Relaxed structures: Be3ZnSe4

In Be3ZnSe4, every Be atom was replaced by Mg or Cd. Each began in the structure of Be3ZnSe4, and the atoms and the lattice relaxed within its symmetry.

Be3ZnSe4 (P-43m), relaxed in AM05 (VASP):
{"group": "P-43m", "cell": {"a": 5.276}, "sites": [["Be", "3c", 0, 0.5, 0.5], ["Se", "4e", 0.2622, 0.2622, 0.2622], ["Zn", "1a", 0, 0, 0]]}

Mg3ZnSe4 (P-43m), relaxed in AM05 (VASP):
{"group": "P-43m", "cell": {"a": 5.883}, "sites": [["Mg", "3c", 0, 0.5, 0.5], ["Se", "4e", 0.2427, 0.2427, 0.2427], ["Zn", "1a", 0, 0, 0]]}

Cd3ZnSe4 (P-43m), relaxed in AM05 (VASP):
{"group": "P-43m", "cell": {"a": 5.999}, "sites": [["Cd", "3c", 0, 0.5, 0.5], ["Se", "4e", 0.2379, 0.2379, 0.2379], ["Zn", "1a", 0, 0, 0]]}
